Relaxed structures: TiAl3

The amount of Mg in TiAl3 was varied, by putting it in place of one Ti atom (site 1 of 2) in cells of 32 and 16 atoms. In each cell the atoms and the lattice relaxed.

Mg substituting for Ti (site 1 of 2) in TiAl3 (I4/mmm), 12.5% Mg, relaxed in r2SCAN:
32
Lattice="-3.8649 3.8649 0 -3.8651 -3.8651 0 -1.9326 -1.9326 16.9043" pbc="T T T"
Ti -3.865 0 1.988
Mg -3.865 -3.865 2.107
Al -5.798 -1.933 2.069
Al -1.933 -1.933 2.071
Al -3.865 -1.899 4.232
Al -5.764 0 4.232
Al -1.966 0 4.232
Al -3.865 1.899 4.232
Ti -5.798 -1.933 6.314
Ti -1.933 -1.933 6.316
Al -3.865 -3.865 6.355
Al -3.865 0 6.353
Al -3.865 -1.929 8.458
Al -5.794 0 8.458
Al -1.936 0 8.458
Al -3.865 1.929 8.458
Ti -3.865 -3.865 10.586
Al -5.798 -1.933 10.572
Al -1.933 -1.933 10.579
Ti -3.865 0 10.591
Al -5.797 -3.862 12.71
Al -7.727 -1.932 12.71
Al -3.868 -1.933 12.71
Al -5.798 -0.003 12.71
Al -3.865 -3.865 14.78
Al -3.865 0 14.78
Ti -5.798 -1.933 14.855
Ti -1.933 -1.933 14.912
Al -5.798 -3.855 16.862
Al -7.72 -1.933 16.862
Al -3.875 -1.932 16.862
Al -5.797 -0.011 16.862

Mg substituting for Ti (site 1 of 2) in TiAl3 (I4/mmm), 12.5% Mg, relaxed in PBEsol:
32
Lattice="-3.8582 3.8582 0 -3.8585 -3.8585 0 -1.9292 -1.9292 16.897" pbc="T T T"
Ti -3.858 0 1.982
Mg -3.858 -3.858 2.118
Al -5.788 -1.929 2.067
Al -1.929 -1.929 2.068
Al -3.859 -1.895 4.239
Al -5.753 0 4.239
Al -1.964 0 4.239
Al -3.858 1.894 4.239
Ti -5.788 -1.929 6.313
Ti -1.929 -1.929 6.316
Al -3.858 -3.858 6.353
Al -3.858 0 6.357
Al -3.859 -1.927 8.456
Al -5.785 0 8.456
Al -1.932 0 8.456
Al -3.858 1.926 8.456
Ti -3.858 -3.858 10.58
Al -5.788 -1.929 10.566
Al -1.929 -1.929 10.573
Ti -3.858 0 10.585
Al -5.787 -3.855 12.7
Al -7.714 -1.929 12.7
Al -3.862 -1.929 12.7
Al -5.788 -0.003 12.7
Al -3.858 -3.858 14.771
Ti -5.788 -1.929 14.843
Al -3.858 0 14.772
Ti -1.929 -1.929 14.904
Al -5.788 -3.848 16.85
Al -7.706 -1.93 16.85
Al -3.869 -1.929 16.85
Al -5.787 -0.011 16.85

Mg substituting for Ti (site 1 of 2) in TiAl3 (I4/mmm), 12.5% Mg, relaxed in HISS:
32
Lattice="-3.8481 3.8481 0 -3.8483 -3.8483 0 -1.9241 -1.9241 16.9128" pbc="T T T"
Ti -3.848 0 1.986
Mg -3.848 -3.848 2.111
Al -5.772 -1.924 2.057
Al -1.924 -1.924 2.06
Al -3.848 -1.888 4.241
Al -5.736 0 4.241
Al -1.96 0 4.241
Al -3.848 1.888 4.241
Ti -5.772 -1.924 6.315
Ti -1.924 -1.924 6.317
Al -3.848 -3.848 6.366
Al -3.848 0 6.358
Al -3.848 -1.919 8.46
Al -5.767 0 8.46
Al -1.929 0 8.46
Al -3.848 1.919 8.46
Ti -3.848 -3.848 10.595
Al -5.772 -1.924 10.581
Al -1.924 -1.924 10.586
Ti -3.848 0 10.599
Al -5.772 -3.845 12.724
Al -7.693 -1.924 12.724
Al -3.852 -1.925 12.724
Al -5.773 -0.004 12.724
Al -3.848 -3.848 14.789
Al -3.848 0 14.788
Ti -5.772 -1.924 14.859
Ti -1.924 -1.924 14.93
Al -5.773 -3.835 16.859
Al -7.683 -1.925 16.859
Al -3.862 -1.923 16.859
Al -5.771 -0.014 16.859

Mg substituting for Ti (site 1 of 2) in TiAl3 (I4/mmm), 12.5% Mg, relaxed in HSE06:
32
Lattice="-3.8616 3.8616 0 -3.8619 -3.8619 0 -1.9309 -1.9309 16.9713" pbc="T T T"
Ti -3.862 0 1.99
Mg -3.862 -3.862 2.126
Al -5.793 -1.931 2.063
Al -1.931 -1.931 2.066
Al -3.862 -1.895 4.256
Al -5.757 0 4.256
Al -1.966 0 4.256
Al -3.862 1.895 4.256
Ti -5.793 -1.931 6.338
Ti -1.931 -1.931 6.34
Al -3.862 -3.862 6.389
Al -3.862 0 6.38
Al -3.862 -1.926 8.491
Al -5.788 -0.001 8.491
Al -1.936 0 8.491
Al -3.861 1.926 8.491
Ti -3.862 -3.862 10.63
Al -5.793 -1.931 10.616
Al -1.931 -1.931 10.623
Ti -3.862 0 10.635
Al -5.792 -3.858 12.764
Al -7.72 -1.931 12.764
Al -3.865 -1.931 12.764
Al -5.793 -0.004 12.764
Al -3.862 -3.862 14.84
Al -3.862 0 14.839
Ti -5.793 -1.931 14.909
Ti -1.931 -1.931 14.98
Al -5.794 -3.85 16.918
Al -7.711 -1.932 16.918
Al -3.874 -1.93 16.918
Al -5.792 -0.012 16.918

Mg substituting for Ti (site 1 of 2) in TiAl3 (I4/mmm), 25% Mg, relaxed in r2SCAN:
16
Lattice="0 -3.8744 0 -3.8744 0 0 1.9372 -1.9372 -17.0771" pbc="T T T"
Al 0 -3.874 -15.043
Mg -1.937 -1.937 -14.928
Al -1.937 -3.874 -12.721
Al 0 -1.937 -12.721
Ti 0 -3.874 -10.651
Al -1.937 -1.937 -10.615
Al -1.937 -3.874 -8.511
Al 0 -1.937 -8.511
Al 0 -3.874 -6.396
Ti -1.937 -1.937 -6.39
Al -1.937 -3.874 -4.273
Al 0 -1.937 -4.273
Al -1.937 -1.937 -2.195
Ti 0 -3.874 -2.12
Al -1.937 -3.874 -0.095
Al 0 -1.937 -0.095

Mg substituting for Ti (site 1 of 2) in TiAl3 (I4/mmm), 25% Mg, relaxed in PBEsol:
16
Lattice="0 -3.8685 0 -3.8685 0 0 1.9343 -1.9343 -17.0965" pbc="T T T"
Al 0 -3.869 -15.074
Mg -1.934 -1.934 -14.929
Al -1.934 -3.869 -12.716
Al 0 -1.934 -12.716
Ti 0 -3.869 -10.655
Al -1.934 -1.934 -10.614
Al -1.934 -3.869 -8.517
Al 0 -1.934 -8.517
Al 0 -3.869 -6.405
Ti -1.934 -1.934 -6.399
Al -1.934 -3.869 -4.285
Al 0 -1.934 -4.285
Al -1.934 -1.934 -2.207
Ti 0 -3.869 -2.135
Al -1.934 -3.869 -0.11
Al 0 -1.934 -0.11

Mg substituting for Ti (site 1 of 2) in TiAl3 (I4/mmm), 25% Mg, relaxed in HISS:
16
Lattice="0 -3.8597 0 -3.8597 0 0 1.9299 -1.9299 -17.116" pbc="T T T"
Al 0 -3.86 -15.101
Mg -1.93 -1.93 -14.95
Al -1.93 -3.86 -12.732
Al 0 -1.93 -12.732
Ti 0 -3.86 -10.669
Al -1.93 -1.93 -10.631
Al -1.93 -3.86 -8.524
Al 0 -1.93 -8.524
Al 0 -3.86 -6.409
Ti -1.93 -1.93 -6.402
Al -1.93 -3.86 -4.284
Al 0 -1.93 -4.284
Al -1.93 -1.93 -2.207
Ti 0 -3.86 -2.132
Al -1.93 -3.86 -0.117
Al 0 -1.93 -0.117

Mg substituting for Ti (site 1 of 2) in TiAl3 (I4/mmm), 25% Mg, relaxed in HSE06:
16
Lattice="0 -3.8726 0 -3.8726 0 0 1.9363 -1.9363 -17.1772" pbc="T T T"
Al 0 -3.873 -15.161
Mg -1.936 -1.936 -14.996
Al -1.936 -3.873 -12.774
Al 0 -1.936 -12.774
Ti 0 -3.873 -10.705
Al -1.936 -1.936 -10.666
Al -1.936 -3.873 -8.555
Al 0 -1.936 -8.555
Al 0 -3.873 -6.433
Ti -1.936 -1.936 -6.426
Al -1.936 -3.873 -4.302
Al 0 -1.936 -4.302
Al -1.936 -1.936 -2.217
Ti 0 -3.873 -2.142
Al -1.936 -3.873 -0.116
Al 0 -1.936 -0.116
